Relaxed structures: Fm-3m LiBr(100) on P63/mmc CuScO2(11-20)

4 cells of LiBr(100) on 1 of CuScO2(11-20), with [001] along [1-100]; the film is strained by +4.5% and +2.2% in the plane and −1.9% along its normal. The learned potential PET-MAD placed the film on the substrate, for up to three pairs of terminations. DFT then relaxed up to 6 Å on each side of the interface, with the rest of the substrate held and the rest of the film rigid, and the same atoms of each slab alone.

The interface (28 Br, 24 Cu, 28 Li, 48 O and 24 Sc atoms), relaxed in r2SCAN+rVV10:
152
Lattice="5.5636 0 0 0 11.3781 0 0 0 50.4" pbc="T T F"
O 1.075 1.029 7.144
O 4.488 6.72 7.147
O 1.072 4.646 7.153
O 4.487 10.335 7.153
Cu 1.067 2.837 7.284
Sc 2.779 5.684 7.263
Cu 4.499 8.527 7.287
Sc 2.78 11.372 7.263
Sc 5.561 5.685 8.577
Sc 5.562 11.375 8.575
O 3.709 1.027 8.692
Cu 3.661 2.841 8.746
O 3.707 4.657 8.698
O 1.852 6.717 8.694
Cu 1.897 8.531 8.747
O 1.853 10.347 8.698
Sc 2.781 0.001 10.333
O 0.929 1.013 10.282
Cu 0.94 2.843 10.263
O 0.928 4.675 10.285
Sc 2.781 5.688 10.333
O 4.634 6.702 10.283
Cu 4.628 8.533 10.262
O 4.635 10.365 10.283
Sc 0 0 11.877
O 3.709 1.02 11.877
Cu 3.709 2.845 11.877
O 3.709 4.669 11.877
Sc 0 5.689 11.877
O 1.855 6.709 11.877
Cu 1.855 8.534 11.877
O 1.855 10.358 11.877
Sc 2.782 0 13.483
O 0.927 1.02 13.483
Cu 0.927 2.845 13.483
O 0.927 4.669 13.483
Sc 2.782 5.689 13.483
O 4.636 6.709 13.483
Cu 4.636 8.534 13.483
O 4.636 10.358 13.483
Sc 0 0 15.089
O 3.709 1.02 15.089
Cu 3.709 2.845 15.089
O 3.709 4.669 15.089
Sc 0 5.689 15.089
O 1.855 6.709 15.089
Cu 1.855 8.534 15.089
O 1.855 10.358 15.089
Sc 2.782 0 16.695
O 0.927 1.02 16.695
Cu 0.927 2.845 16.695
O 0.927 4.669 16.695
Sc 2.782 5.689 16.695
O 4.636 6.709 16.695
Cu 4.636 8.534 16.695
O 4.636 10.358 16.695
Sc 0 0 18.301
O 3.709 1.02 18.301
Cu 3.709 2.845 18.301
O 3.709 4.669 18.301
Sc 0 5.689 18.301
O 1.855 6.709 18.301
Cu 1.855 8.534 18.301
O 1.855 10.358 18.301
O 0.906 1.021 19.911
Cu 0.925 2.839 19.888
O 0.96 4.659 19.873
Sc 2.806 5.704 19.891
O 4.663 6.722 19.886
Cu 4.645 8.546 19.915
O 4.619 10.367 19.912
Sc 2.76 11.375 19.939
O 3.772 4.654 21.443
Sc 0.052 5.68 21.436
Sc 5.518 0.021 21.506
O 3.655 1.017 21.541
Cu 3.738 2.834 21.538
O 1.893 6.706 21.48
O 1.806 10.372 21.534
Cu 1.851 8.54 21.551
O 4.703 6.74 23.024
Cu 4.631 8.55 22.972
Cu 0.828 2.833 23.091
O 0.962 4.653 23.083
Sc 2.866 5.628 23.093
O 4.543 10.36 23.085
Sc 2.695 0.01 23.239
O 0.838 1.012 23.176
Cu 1.802 8.459 24.334
Cu 3.875 2.886 24.486
Sc 0.091 5.793 24.52
O 3.928 4.722 24.607
O 1.946 6.664 24.572
O 1.635 10.253 24.642
Sc 5.445 11.286 24.644
O 3.744 1.058 24.719
Li 2.877 5.626 26.03
Br 4.273 9.434 26.496
Li 3.367 1.095 26.612
Li 1.723 9.825 26.559
Br 0.797 0.947 27.066
Br 0.464 5.948 27.198
Br 3.374 3.448 27.491
Li 0.419 3.46 27.653
Br 0.828 9.163 29.757
Br 3.543 0.479 29.851
Li 0.722 0.527 29.987
Li 3.443 3.716 30.038
Br 3.494 6.402 29.951
Li 0.723 6.493 29.972
Li 3.61 9.197 30.001
Br 0.698 3.42 30.073
Br 0.742 0.618 32.61
Li 3.524 0.618 32.61
Li 0.742 3.462 32.61
Br 3.524 3.462 32.61
Br 0.742 6.306 32.61
Li 3.524 6.306 32.61
Li 0.742 9.151 32.61
Br 3.524 9.151 32.61
Li 0.742 0.618 35.279
Br 3.524 0.618 35.279
Br 0.742 3.462 35.279
Li 3.524 3.462 35.279
Li 0.742 6.306 35.279
Br 3.524 6.306 35.279
Br 0.742 9.151 35.279
Li 3.524 9.151 35.279
Br 0.742 0.618 37.948
Li 3.524 0.618 37.948
Li 0.742 3.462 37.948
Br 3.524 3.462 37.948
Br 0.742 6.306 37.948
Li 3.524 6.306 37.948
Li 0.742 9.151 37.948
Br 3.524 9.151 37.948
Br 3.523 0.615 40.578
Br 0.741 3.459 40.578
Br 3.523 6.303 40.578
Br 0.741 9.148 40.578
Li 0.756 0.629 40.657
Li 3.538 3.473 40.657
Li 0.756 6.318 40.657
Li 3.538 9.162 40.657
Li 3.525 0.623 43.109
Li 0.744 3.467 43.109
Li 3.525 6.312 43.109
Li 0.744 9.157 43.109
Br 0.743 0.616 43.323
Br 3.525 3.461 43.323
Br 0.743 6.305 43.323
Br 3.525 9.149 43.323

The strained slab of Fm-3m LiBr(100) alone (28 Br and 28 Li atoms), relaxed in r2SCAN+rVV10:
56
Lattice="5.5636 0 0 0 11.3781 0 0 0 30.24" pbc="T T F"
Br 0.758 0.595 7.079
Br 3.54 3.44 7.072
Br 0.75 6.291 7.084
Br 3.534 9.13 7.088
Li 3.5 0.779 7.301
Li 0.706 3.609 7.299
Li 3.53 6.461 7.31
Li 0.776 9.283 7.306
Li 0.753 0.658 9.734
Li 3.534 3.487 9.739
Li 0.757 6.338 9.744
Li 3.543 9.197 9.747
Br 3.539 0.607 9.824
Br 0.756 3.443 9.822
Br 3.536 6.282 9.828
Br 0.755 9.135 9.827
Br 0.754 0.614 12.455
Li 3.535 0.614 12.455
Li 0.754 3.459 12.455
Br 3.535 3.459 12.455
Br 0.754 6.303 12.455
Li 3.535 6.303 12.455
Li 0.754 9.148 12.455
Br 3.535 9.148 12.455
Li 0.754 0.614 15.124
Br 3.535 0.614 15.124
Br 0.754 3.459 15.124
Li 3.535 3.459 15.124
Li 0.754 6.303 15.124
Br 3.535 6.303 15.124
Br 0.754 9.148 15.124
Li 3.535 9.148 15.124
Br 0.754 0.614 17.792
Li 3.535 0.614 17.792
Li 0.754 3.459 17.792
Br 3.535 3.459 17.792
Br 0.754 6.303 17.792
Li 3.535 6.303 17.792
Li 0.754 9.148 17.792
Br 3.535 9.148 17.792
Br 3.535 0.611 20.422
Br 0.753 3.456 20.422
Br 3.535 6.3 20.422
Br 0.753 9.145 20.422
Li 0.768 0.626 20.501
Li 3.549 3.47 20.501
Li 0.768 6.315 20.501
Li 3.549 9.159 20.501
Li 3.537 0.62 22.954
Li 0.755 3.464 22.954
Li 3.537 6.309 22.954
Li 0.755 9.153 22.954
Br 0.755 0.613 23.168
Br 3.537 3.457 23.168
Br 0.755 6.302 23.168
Br 3.537 9.146 23.168
